Relaxed crystal structures

Ti4C3Sb (R-3m), relaxed in r2SCAN:
{"group": "R-3m", "cell": {"a": 3.147, "c": 35.272}, "sites": [["Ti", "6c", 0, 0, 0.1001], ["Ti", "6c", 0, 0, 0.3667], ["C", "3a", 0, 0, 0], ["C", "6c", 0, 0, 0.2616], ["Sb", "3b", 0, 0, 0.5]]}

Ti3MoC4 (R-3m), relaxed in r2SCAN:
{"group": "R-3m", "cell": {"a": 3.056, "c": 30.126}, "sites": [["Ti", "3a", 0, 0, 0], ["Ti", "6c", 0, 0, 0.2504], ["Mo", "3b", 0, 0, 0.5], ["C", "6c", 0, 0, 0.1247], ["C", "6c", 0, 0, 0.375]]}

Ti4PbC3 (R-3m), relaxed in r2SCAN:
{"group": "R-3m", "cell": {"a": 3.151, "c": 35.788}, "sites": [["Ti", "6c", 0, 0, 0.0985], ["Ti", "6c", 0, 0, 0.3661], ["C", "3a", 0, 0, 0], ["C", "6c", 0, 0, 0.2627], ["Pb", "3b", 0, 0, 0.5]]}
